Relaxed structures from a DFT study of the reaction Si-CH3 + H2S → Si-SH + CH4 of one molecule with one Si-CH3 bond in organosilicate glass (SiCOH) with two methyl groups to three Si (modelled as Si27C18O45H54)

They can include metastable forms, forms that only their symmetry keeps from distorting, and reference structures, such as a clean host or a free molecule. Many lattices were held, and may come from another functional. Learned potentials proposed many of the starting structures, and made any amorphous part.

A cell of the film with the gas or its products, at a minimum along the reaction's path (18 C, 56 H, 45 O, 1 S and 27 Si atoms), relaxed in r2SCAN+rVV10:
147
Lattice="12.1381 -0.1756 0.0355 -0.1779 12.2876 0.3125 0.0369 0.3095 12.2571" pbc="T T T"
H 10.55 5.505 0.23
H 4.299 9.537 0.408
C 4.773 10.526 0.363
H 9.539 3.028 0.748
H 11.805 4.435 0.862
H 5.739 10.471 0.866
O 4.42 0.949 0.969
C 10.231 2.212 0.973
Si 11.004 9.487 1.041
C 11.225 5.334 1.073
O 0.128 10.699 1.126
Si 3.614 11.739 1.105
O 7.251 4.587 1.209
H 9.633 1.341 1.269
Si 5.782 1.746 1.268
O 4.717 6.79 1.35
Si 0.192 6.927 1.363
H 9.246 11.127 1.531
O 11.429 8.072 1.698
H 8.64 9.47 1.678
O 6.914 0.683 1.794
H 10.832 2.514 1.835
C 9.499 10.119 1.877
H 10.608 5.145 1.958
O 5.604 2.925 2.381
O 3.069 11.307 2.567
Si 6.641 4.167 2.681
O 1.065 6.552 2.692
Si 4.955 6.723 2.939
H 9.636 10.172 2.96
O 2.125 8.889 3.077
O 6.277 10.602 3.208
O 5.802 5.404 3.32
H 8.594 2.868 3.391
O 5.773 8.035 3.446
Si 6.732 12.137 3.499
O 3.525 6.684 3.685
Si 2.06 7.374 3.66
Si 2.716 10.253 3.717
H 0.989 2.506 3.773
C 8 3.687 3.809
H 11.452 1.802 4.049
H 8.668 4.539 3.981
O 5.843 0.557 4.169
Si 5.628 9.466 4.175
O 8.194 12.116 4.173
H 10.963 6.005 4.331
C 0.116 2.598 4.428
H 11.928 3.468 4.45
O 4.088 9.832 4.487
H 10.701 7.707 4.715
H 7.619 3.357 4.779
O 1.702 10.893 4.793
H 11.155 11.372 4.781
C 10.872 6.72 5.157
O 1.524 7.403 5.176
H 10.156 9.964 5.184
O 3.468 0.507 5.331
C 10.431 10.977 5.498
Si 5.051 0.678 5.585
O 6.389 9.493 5.603
Si 8.91 11.987 5.64
H 9.994 6.451 5.748
O 9.321 1.233 5.809
H 5.172 3.12 5.798
O 0.989 0.489 6.114
Si 0.545 2.045 6.135
Si 0.301 6.838 6.089
Si 2.067 11.813 6.105
H 9.655 4.29 6.309
C 5.43 2.261 6.426
H 3.719 5.36 6.353
O 0.607 5.287 6.463
H 10.931 10.894 6.469
H 8.501 8.543 6.589
H 6.493 2.314 6.683
O 7.914 11.267 6.721
O 1.749 2.951 6.771
O 5.336 11.694 6.811
Si 6.471 10.548 6.851
Si 9.805 2.01 7.16
O 11.426 1.978 7.202
C 9.251 3.762 7.177
H 8.164 3.885 7.184
H 10.142 8.276 7.205
H 3.147 9.963 7.317
H 4.849 2.335 7.352
Si 1.676 4.461 7.38
C 3.329 5.271 7.373
O 0.293 7.727 7.446
C 9.096 8.363 7.486
C 2.429 10.752 7.554
H 3.253 6.281 7.792
H 1.498 10.278 7.878
H 4.059 4.714 7.97
H 8.765 7.432 7.953
H 9.658 4.238 8.077
H 8.995 9.196 8.182
O 9.186 1.2 8.418
H 2.817 11.331 8.398
H 6.903 8.609 8.512
S 6 9.587 8.658
O 1.036 4.428 8.873
H 10.28 6.236 8.947
Si 0.09 7.904 9.046
O 11.821 9.294 9.298
H 7.445 4.347 9.697
O 10.14 11.28 9.692
Si 9.491 0.357 9.764
C 10.902 6.628 9.755
O 1.518 7.608 9.78
H 2.443 1.855 9.927
H 3.608 3.187 10.085
H 11.305 5.766 10.292
H 7.107 11.623 10.267
Si 1.34 4 10.409
H 10.256 7.191 10.437
Si 11.301 10.378 10.364
C 2.687 2.758 10.498
H 6.816 7.531 10.502
H 8.333 5.582 10.604
O 10.429 1.283 10.705
C 7.925 4.569 10.656
H 8.762 3.873 10.773
O 0.379 11.523 10.811
H 7.372 0.853 10.879
C 7.74 12.231 10.92
O 12.07 3.322 11.098
O 1.776 5.352 11.206
Si 2.051 6.942 11.156
O 3.64 7.227 11.253
H 2.902 2.459 11.527
C 6.476 7.824 11.498
H 6.297 8.901 11.496
H 4.971 11.073 11.563
O 5.343 5.255 11.741
O 10.738 9.611 11.692
Si 11.328 2.056 11.801
H 7.919 11.659 11.837
Si 6.704 4.386 12.013
Si 5.013 6.838 12.022
O 6.327 2.797 12.168
H 7.295 7.62 12.199
O 0.357 1.224 12.279
Si 0.782 12.048 12.297
O 1.253 7.606 12.402
O 2.377 12.144 12.372

A cell of the film after the reaction, with the volatile product taken out (17 C, 52 H, 45 O, 1 S and 27 Si atoms), relaxed in r2SCAN+rVV10:
142
Lattice="12.1381 -0.1756 0.0355 -0.1779 12.2876 0.3125 0.0369 0.3095 12.2571" pbc="T T T"
O 12.006 0.762 0.112
O 1.037 7.333 0.21
H 10.741 5.182 0.324
H 9.2 3.191 0.626
H 3.918 9.627 0.619
C 4.374 10.623 0.564
O 1.866 11.843 0.641
C 9.756 2.272 0.826
H 9.036 1.463 0.987
Si 10.598 9.355 1.046
H 5.374 10.571 1.003
O 4.056 1.069 1.069
O 7.026 4.584 1.127
Si 5.452 1.832 1.297
H 11.92 4.347 1.335
C 11.263 5.218 1.285
O 4.53 6.806 1.276
O 11.661 10.573 1.302
H 8.227 8.927 1.413
H 8.559 10.666 1.413
Si 3.282 11.836 1.409
Si 0.075 6.944 1.467
O 11.183 8.006 1.718
C 8.938 9.693 1.74
O 6.577 0.763 1.797
H 10.3 2.416 1.766
H 10.511 5.131 2.077
O 5.355 3.019 2.407
Si 6.459 4.22 2.632
O 1.003 6.771 2.789
Si 4.864 6.819 2.846
H 8.941 9.691 2.833
O 3.054 11.497 2.982
O 5.76 8.13 3.195
O 6.358 10.696 3.249
H 8.397 2.879 3.337
O 5.697 5.504 3.264
O 8.567 0.052 3.355
O 2.099 9.091 3.365
Si 6.789 12.248 3.457
H 11.396 11.901 3.572
C 7.821 3.714 3.747
O 3.493 6.854 3.695
Si 2.022 7.521 3.781
H 8.506 4.551 3.919
H 0.38 1.578 3.951
H 2.075 2.058 4.106
Si 5.782 9.452 4.113
Si 2.852 10.336 4.076
H 10.857 10.339 4.17
H 0.798 3.266 4.3
O 6.213 0.573 4.437
H 10.768 6.031 4.414
C 10.975 11.393 4.443
C 1.067 2.222 4.503
O 4.293 9.813 4.62
H 7.427 3.399 4.717
H 10.698 7.766 4.749
Si 9.361 12.085 4.964
C 10.795 6.779 5.213
O 1.499 7.408 5.295
H 11.706 11.43 5.256
O 9.649 1.22 5.428
O 6.721 9.23 5.413
O 2.034 10.876 5.352
O 4.096 0.17 5.937
H 9.926 6.629 5.861
O 8.638 10.995 5.94
Si 5.69 0.4 5.978
H 10.005 4.221 6.077
Si 0.224 6.848 6.139
Si 1.04 1.93 6.323
H 5.626 2.785 6.515
O 0.558 5.303 6.534
Si 7.344 10.238 6.534
H 3.693 5.598 6.746
Si 2.566 11.664 6.69
O 1.625 0.48 6.756
Si 10.082 1.909 6.842
C 9.571 3.672 6.917
H 8.488 3.82 6.903
O 6.233 11.359 6.929
O 11.687 1.818 6.999
C 6.054 1.891 6.982
O 1.94 3.09 7.032
H 7.127 2.036 7.125
O 0.132 7.764 7.472
Si 1.613 4.591 7.561
C 3.18 5.547 7.712
H 9.969 4.115 7.837
H 3.618 9.766 7.813
O 9.368 1.057 8.029
H 5.596 1.783 7.972
H 2.987 6.572 8.048
S 7.865 8.988 8.139
C 2.863 10.512 8.082
H 3.859 5.08 8.435
H 1.943 9.989 8.355
H 8.667 9.904 8.719
O 0.817 4.483 8.977
H 9.69 6.889 8.997
H 3.215 11.05 8.969
Si 11.978 7.762 9.085
O 11.696 9.354 9.319
Si 9.378 0.425 9.518
H 7.13 4.219 9.622
H 10.809 5.678 9.658
C 10.553 6.743 9.655
H 6.904 11.849 9.696
O 1.207 7.543 9.841
O 9.982 11.274 9.763
H 2.061 1.815 10.047
C 7.654 0.162 10.1
H 7.136 1.117 10.24
H 3.311 3.065 10.191
H 6.274 7.868 10.239
H 8.04 5.492 10.444
Si 11.137 10.362 10.435
O 10.183 1.413 10.514
Si 1.087 4.02 10.51
C 2.364 2.705 10.61
C 7.638 4.48 10.558
H 8.478 3.791 10.684
H 10.253 7.035 10.668
O 0.173 11.491 11.005
O 11.79 3.385 11.163
Si 1.808 6.937 11.207
O 3.388 7.26 11.21
O 1.568 5.344 11.329
C 6.145 7.975 11.319
H 7.466 11.926 11.376
H 5.95 9.031 11.526
H 2.556 2.411 11.645
O 5.138 5.327 11.64
Si 10.965 2.118 11.747
O 10.514 9.501 11.673
H 7.095 7.71 11.799
H 4.508 11.191 11.76
Si 6.439 4.388 11.945
Si 4.791 6.9 11.935
O 5.961 2.831 12.158
Si 0.354 12.06 12.524

A cell of the film after the reaction, with the volatile product taken out (17 C, 52 H, 45 O, 1 S and 27 Si atoms), relaxed in r2SCAN+rVV10:
142
Lattice="12.1381 -0.1756 0.0355 -0.1779 12.2876 0.3125 0.0369 0.3095 12.2571" pbc="T T T"
O 11.884 0.697 0.133
O 0.949 7.277 0.253
Si 0.225 11.697 0.318
H 10.655 5.129 0.382
C 4.272 10.597 0.623
H 9.114 3.16 0.674
H 3.823 9.598 0.687
O 1.764 11.823 0.716
C 9.652 2.229 0.868
H 8.915 1.433 1.017
H 5.277 10.552 1.049
O 3.96 1.042 1.135
Si 10.513 9.299 1.096
O 6.958 4.537 1.163
Si 5.36 1.803 1.343
C 11.18 5.165 1.341
O 4.446 6.784 1.306
H 11.837 4.293 1.389
O 11.573 10.518 1.354
Si -0.007 6.891 1.516
H 8.138 8.876 1.467
H 8.478 10.614 1.462
Si 3.185 11.81 1.476
O 6.486 0.732 1.834
H 10.196 2.353 1.81
O 11.099 7.951 1.77
C 8.854 9.64 1.791
H 10.43 5.078 2.135
O 5.278 2.99 2.453
Si 6.387 4.189 2.67
O 0.93 6.728 2.832
Si 4.788 6.791 2.875
H 8.861 9.641 2.884
O 2.96 11.464 3.048
O 5.684 8.104 3.216
O 5.626 5.479 3.288
O 6.281 10.669 3.291
O 8.489 0.033 3.375
H 8.317 2.848 3.397
O 2.014 9.051 3.428
Si 6.709 12.222 3.493
H 11.364 12.073 3.648
O 3.421 6.821 3.733
C 7.743 3.689 3.795
Si 1.945 7.477 3.828
H 1.395 1.195 4.022
H 8.429 4.526 3.963
H 0.008 2.288 4.147
Si 5.71 9.417 4.146
Si 2.774 10.293 4.137
H 10.872 10.438 4.08
H 1.652 2.92 4.308
H 10.684 6.005 4.442
C 10.936 11.466 4.45
O 6.139 0.55 4.476
C 1.004 2.072 4.548
O 4.222 9.772 4.661
H 7.343 3.384 4.767
H 10.613 7.735 4.805
Si 9.291 12.065 4.977
C 10.712 6.739 5.252
O 1.423 7.342 5.341
H 11.637 11.459 5.291
O 6.653 9.183 5.441
O 1.969 10.827 5.423
O 9.524 1.186 5.476
H 9.842 6.579 5.898
O 8.604 10.923 5.921
O 4.049 0.098 6.005
Si 5.639 0.358 6.022
H 9.97 4.159 6.173
Si 0.138 6.793 6.178
Si 0.961 1.829 6.386
Si 7.307 10.191 6.544
H 5.546 2.739 6.573
O 0.456 5.243 6.571
H 3.582 5.527 6.784
Si 2.521 11.595 6.766
O 1.59 0.41 6.862
Si 9.993 1.832 6.899
O 11.597 1.68 7.039
C 5.987 1.849 7.034
C 9.528 3.605 7.006
H 8.447 3.773 6.997
O 6.217 11.327 6.953
O 1.818 3.023 7.089
H 7.058 2.007 7.176
O 0.049 7.706 7.513
Si 1.502 4.528 7.606
C 3.075 5.474 7.754
H 9.936 4.027 7.932
H 3.598 9.69 7.853
H 5.532 1.729 8.024
O 9.26 0.972 8.07
H 2.891 6.498 8.096
S 7.832 8.942 8.148
C 2.832 10.419 8.136
H 1.919 9.877 8.396
H 3.757 4.999 8.469
H 8.616 9.867 8.74
O 0.704 4.432 9.022
H 9.594 6.843 9.044
H 3.175 10.945 9.035
Si 11.887 7.707 9.125
O 11.608 9.299 9.361
Si 9.281 0.364 9.568
H 7.037 4.24 9.652
H 10.713 5.626 9.694
C 10.461 6.691 9.696
O 9.916 11.232 9.83
H 6.83 11.726 9.759
O 1.112 7.488 9.885
H 1.951 1.758 10.09
H 3.205 3.005 10.224
H 7.02 1.004 10.288
H 6.159 7.852 10.251
O 10.059 1.393 10.545
H 8.011 5.428 10.524
Si 11.065 10.303 10.488
C 7.386 12.349 10.468
C 2.259 2.65 10.649
Si 0.986 3.969 10.554
C 7.557 4.434 10.597
H 8.36 3.698 10.692
H 10.169 6.981 10.712
O 0.113 11.414 11.061
O 11.691 3.339 11.214
Si 1.718 6.884 11.249
O 3.296 7.211 11.244
C 6.045 7.955 11.335
O 1.479 5.29 11.37
H 7.393 11.834 11.436
H 5.847 9.009 11.548
H 2.455 2.359 11.684
O 5.064 5.299 11.681
O 10.435 9.441 11.722
Si 10.854 2.072 11.784
H 7.004 7.695 11.798
H 4.391 11.162 11.817
Si 6.357 4.35 11.984
Si 4.705 6.871 11.966
O 5.859 2.8 12.199

A cell of the film after the gas was taken out (18 C, 54 H, 45 O and 27 Si atoms), relaxed in r2SCAN+rVV10:
144
Lattice="12.1381 -0.1756 0.0355 -0.1779 12.2876 0.3125 0.0369 0.3095 12.2571" pbc="T T T"
O 12.097 0.68 0.18
O 1.22 7.228 0.198
H 10.883 5.155 0.362
Si 0.411 11.667 0.396
H 4.007 9.569 0.494
C 4.459 10.568 0.457
H 9.36 3.191 0.624
C 9.892 2.263 0.842
H 5.478 10.498 0.848
O 1.947 11.771 0.809
H 9.153 1.47 0.999
O 4.193 0.976 1.095
O 7.208 4.453 1.102
H -0.054 4.425 1.246
Si 10.776 9.201 1.191
Si 5.607 1.714 1.289
C 11.451 5.139 1.297
O 4.677 6.65 1.297
O 11.728 10.51 1.428
Si 3.431 11.738 1.432
Si 0.317 6.827 1.494
H 8.615 10.297 1.522
H 8.481 8.541 1.676
O 6.724 0.624 1.754
H 10.425 2.407 1.787
O 11.489 7.912 1.859
C 9.111 9.405 1.914
H 10.737 5.035 2.121
O 5.555 2.893 2.409
Si 6.672 4.083 2.617
O 1.294 6.583 2.769
Si 5.075 6.672 2.857
H 9.144 9.495 3.004
O 3.355 11.33 2.999
O 5.979 7.983 3.159
O 6.525 10.548 3.18
H 8.569 2.692 3.348
O 5.927 5.368 3.26
O 2.358 8.926 3.339
H 11.844 -0.04 3.39
Si 6.925 12.102 3.414
H 0.043 2.443 3.521
H 1.505 3.436 3.624
O 8.521 12.229 3.638
C 8.045 3.577 3.718
H 8.774 4.39 3.818
O 3.735 6.695 3.76
Si 2.263 7.366 3.785
H 11.231 10.561 3.948
Si 6.016 9.302 4.085
Si 3.109 10.161 4.076
C 0.617 3.108 4.175
O 6.304 0.392 4.384
H 0.008 3.994 4.382
H 10.951 6.208 4.392
C 11.212 11.55 4.411
O 4.534 9.628 4.64
H 7.667 3.342 4.717
H 10.83 7.908 4.858
Si 9.519 12.017 4.92
C 10.959 6.892 5.247
O 1.694 7.292 5.285
O 7.001 9.098 5.347
O 2.252 10.699 5.324
H 11.854 11.505 5.296
O 1.991 0.952 5.39
O 9.658 1.133 5.436
Si 1.105 2.257 5.735
H 10.092 6.659 5.875
O 8.928 10.819 5.851
Si 5.883 0.219 5.958
H 10.172 4.125 6.202
Si 0.384 6.93 6.175
H 5.772 2.615 6.416
Si 2.535 11.94 6.351
O 4.131 12.203 6.381
Si 7.627 10.09 6.496
O 11.947 1.621 6.65
O 2.023 3.22 6.677
O 0.58 5.413 6.723
Si 10.333 1.746 6.789
H 3.765 5.677 6.764
C 6.26 1.756 6.89
H 7.335 1.939 6.938
O 6.523 11.228 6.879
C 9.837 3.501 7.037
H 8.755 3.622 7.142
O 0.358 7.942 7.444
Si 1.726 4.57 7.528
H 8.916 8.403 7.644
C 3.298 5.505 7.74
H 5.879 1.677 7.914
H 10.316 3.884 7.945
C 8.101 9.071 7.94
O 9.827 0.826 8.022
H 0.812 11.325 7.963
C 1.881 11.552 8.017
H 3.136 6.478 8.214
H 7.257 8.457 8.266
H 4.004 4.939 8.36
H 2.381 10.682 8.455
H 2.008 12.4 8.697
H 8.451 9.673 8.783
O 1.031 4.174 8.941
H 9.923 6.771 8.913
Si 0.041 7.942 9.032
H 11.119 5.573 9.442
O 11.79 9.302 9.423
Si 9.574 0.35 9.545
C 10.811 6.62 9.535
H 7.075 11.9 9.527
H 7.27 4.151 9.593
O 1.406 7.531 9.822
C 7.78 0.249 9.934
H 7.312 1.238 9.923
O 10.054 11.159 10.035
H 2.261 1.654 10.301
H 3.51 2.916 10.323
H 6.503 7.72 10.301
O 10.31 1.391 10.544
Si 1.277 3.887 10.519
C 7.793 4.347 10.536
H 8.247 5.341 10.461
H 8.597 3.611 10.63
H 10.519 6.804 10.575
Si 11.249 10.241 10.601
C 2.559 2.601 10.767
O 0.303 11.364 11.147
O 11.978 3.299 11.197
O 1.732 5.28 11.225
Si 1.989 6.87 11.175
O 3.574 7.17 11.208
H 7.454 12.118 11.249
C 6.33 7.865 11.372
H 6.116 8.924 11.539
O 5.308 5.22 11.628
H 4.541 11.182 11.662
Si 11.104 2.064 11.784
H 2.74 2.412 11.827
O 10.698 9.312 11.822
Si 6.598 4.264 11.928
H 7.262 7.623 11.896
Si 4.96 6.785 11.954
O 6.095 2.717 12.144
